Relaxed structures: Ti4Fe2As3

Films of Ti4Fe2As3 with (010) faces were cut to different thicknesses. Each has the bulk's composition, and bare surfaces. Indices refer to the conventional cell of the ordered crystal (Amm2). On the hexagonal axes of the simpler crystal in which Ti and Fe aren't told apart, (010) is of the type {10-10}. The in-plane lattice was held at the bulk's, and all atoms relaxed.

The (010) surface of Ti4Fe2As3 (Amm2), 5.5 Å film, spin-polarized, relaxed in r2SCAN (doubtful):
9
Lattice="6.6005 0 0 0 3.4689 0 0 0 17.5046" pbc="T T F"
Ti 0.783 0 6.587
As 2.777 1.734 6.777
Fe 5.231 1.734 7.109
Ti 3.261 0 8.752
As 5.792 0 8.752
Ti 0.992 1.734 8.752
Fe 5.231 1.734 10.396
As 2.777 1.734 10.728
Ti 0.783 0 10.918

The (010) surface of Ti4Fe2As3 (Amm2), 5.5 Å film, spin-polarized, relaxed in PBEsol:
9
Lattice="6.5741 0 0 0 3.4562 0 0 0 17.5046" pbc="T T F"
Ti 0.738 0 6.638
As 2.781 1.728 6.8
Fe 5.228 1.728 7.241
Ti 3.261 0 8.752
As 5.749 0 8.752
Ti 1.012 1.728 8.752
Fe 5.228 1.728 10.264
As 2.781 1.728 10.704
Ti 0.738 0 10.866

The (010) surface of Ti4Fe2As3 (Amm2), 11.1 Å film, spin-polarized, relaxed in r2SCAN (doubtful):
18
Lattice="6.6005 0 0 0 3.4689 0 0 0 23.0309" pbc="T T F"
Ti 0.817 0 6.463
As 2.829 1.734 6.661
Fe 5.276 1.734 7.011
Ti 1.025 1.734 8.588
Ti 3.305 0 8.679
As 5.835 0 8.698
Fe 5.136 1.734 10.168
As 2.696 1.734 10.552
Ti 0.706 0 10.983
Ti 4.006 0 12.048
As 5.997 1.734 12.479
Fe 1.836 1.734 12.863
As 2.535 0 14.333
Ti 0.005 0 14.351
Ti 4.325 1.734 14.443
Fe 1.976 1.734 16.02
As 6.13 1.734 16.369
Ti 4.118 0 16.568

The (010) surface of Ti4Fe2As3 (Amm2), 11.1 Å film, spin-polarized, relaxed in PBEsol:
18
Lattice="6.5741 0 0 0 3.4562 0 0 0 23.0309" pbc="T T F"
Ti 0.754 0 6.602
As 2.786 1.728 6.742
Fe 5.214 1.728 7.26
Ti 3.288 0 8.712
Ti 1.021 1.728 8.687
As 5.806 0 8.785
Fe 5.124 1.728 10.208
As 2.743 1.728 10.595
Ti 0.779 0 10.993
Ti 4.066 0 12.038
As 6.03 1.728 12.436
Fe 1.837 1.728 12.823
As 2.519 0 14.246
Ti 0.001 0 14.318
Ti 4.308 1.728 14.344
Fe 1.927 1.728 15.771
As 6.073 1.728 16.289
Ti 4.041 0 16.429

The (010) surface of Ti4Fe2As3 (Amm2), 16.6 Å film, spin-polarized, relaxed in r2SCAN (doubtful):
27
Lattice="6.6005 0 0 0 3.4689 0 0 0 28.5571" pbc="T T F"
Ti 0.828 0 6.354
As 2.843 1.734 6.547
Fe 5.288 1.734 6.912
Ti 1.039 1.734 8.475
Ti 3.32 0 8.561
As 5.85 0 8.597
Fe 5.147 1.734 10.066
As 2.706 1.734 10.434
Ti 0.734 0 10.877
Ti 4.007 0 11.934
As 6.021 1.734 12.363
Fe 1.868 1.734 12.76
Ti 0.001 0 14.279
As 2.552 0 14.279
Ti 4.324 1.734 14.279
Fe 1.868 1.734 15.797
As 6.021 1.734 16.194
Ti 4.007 0 16.623
Ti 0.734 0 17.68
As 2.706 1.734 18.123
Fe 5.147 1.734 18.491
Ti 3.32 0 19.997
As 5.85 0 19.96
Ti 1.039 1.734 20.082
Fe 5.288 1.734 21.645
As 2.843 1.734 22.01
Ti 0.828 0 22.203

The (010) surface of Ti4Fe2As3 (Amm2), 16.6 Å film, spin-polarized, relaxed in PBEsol:
27
Lattice="6.5741 0 0 0 3.4562 0 0 0 28.5571" pbc="T T F"
Ti 0.763 0 6.598
As 2.792 1.728 6.743
Fe 5.22 1.728 7.255
Ti 3.289 0 8.72
Ti 1.027 1.728 8.686
As 5.812 0 8.776
Fe 5.12 1.728 10.185
As 2.74 1.728 10.606
Ti 0.786 0 10.99
Ti 4.076 0 12.027
As 6.029 1.728 12.398
Fe 1.834 1.728 12.856
Ti 0.002 0 14.279
As 2.551 0 14.279
Ti 4.304 1.728 14.279
Fe 1.834 1.728 15.701
As 6.029 1.728 16.159
Ti 4.076 0 16.53
Ti 0.786 0 17.567
As 2.74 1.728 17.951
Fe 5.12 1.728 18.372
Ti 3.289 0 19.837
As 5.812 0 19.781
Ti 1.027 1.728 19.871
Fe 5.22 1.728 21.302
As 2.792 1.728 21.814
Ti 0.763 0 21.959

The (010) surface of Ti4Fe2As3 (Amm2), 22.1 Å film, spin-polarized, relaxed in r2SCAN (doubtful):
36
Lattice="6.6005 0 0 0 3.4689 0 0 0 34.0833" pbc="T T F"
Ti 0.836 0 6.241
As 2.851 1.734 6.436
Fe 5.295 1.734 6.799
Ti 3.326 0 8.45
Ti 1.046 1.734 8.363
As 5.856 0 8.484
Fe 5.154 1.734 9.953
As 2.713 1.734 10.323
Ti 0.739 0 10.764
Ti 4.009 0 11.826
As 6.028 1.734 12.25
Fe 1.873 1.734 12.651
Ti 0.009 0 14.165
As 2.561 0 14.17
Ti 4.332 1.734 14.164
Fe 1.875 1.734 15.688
As 6.023 1.734 16.079
Ti 4.025 0 16.514
Ti 0.724 0 17.569
As 2.723 1.734 18.004
Fe 5.176 1.734 18.395
Ti 3.31 0 19.919
As 5.861 0 19.914
Ti 1.032 1.734 19.919
Fe 5.174 1.734 21.433
As 2.728 1.734 21.834
Ti 0.709 0 22.257
Ti 4.039 0 23.319
As 6.013 1.734 23.76
Fe 1.854 1.734 24.13
Ti 0.026 0 25.634
As 2.556 0 25.6
Ti 4.346 1.734 25.72
Fe 1.995 1.734 27.285
As 6.151 1.734 27.648
Ti 4.137 0 27.842

The (010) surface of Ti4Fe2As3 (Amm2), 22.1 Å film, spin-polarized, relaxed in PBEsol:
36
Lattice="6.5741 0 0 0 3.4562 0 0 0 34.0833" pbc="T T F"
Ti 0.766 0 6.599
As 2.796 1.728 6.744
Fe 5.223 1.728 7.256
Ti 3.291 0 8.721
Ti 1.03 1.728 8.686
As 5.815 0 8.778
Fe 5.122 1.728 10.187
As 2.742 1.728 10.607
Ti 0.787 0 10.991
Ti 4.082 0 12.026
As 6.032 1.728 12.401
Fe 1.835 1.728 12.857
Ti 0.003 0 14.288
As 2.556 0 14.272
Ti 4.307 1.728 14.28
Fe 1.828 1.728 15.678
As 6.023 1.728 16.171
Ti 4.082 0 16.53
Ti 0.795 0 17.553
As 2.736 1.728 17.912
Fe 5.115 1.728 18.406
Ti 3.29 0 19.795
As 5.843 0 19.811
Ti 1.019 1.728 19.804
Fe 5.122 1.728 21.227
As 2.745 1.728 21.682
Ti 0.795 0 22.057
Ti 4.075 0 23.092
As 6.029 1.728 23.476
Fe 1.835 1.728 23.896
As 2.528 0 25.305
Ti 0.004 0 25.362
Ti 4.317 1.728 25.397
Fe 1.936 1.728 26.827
As 6.083 1.728 27.339
Ti 4.053 0 27.484
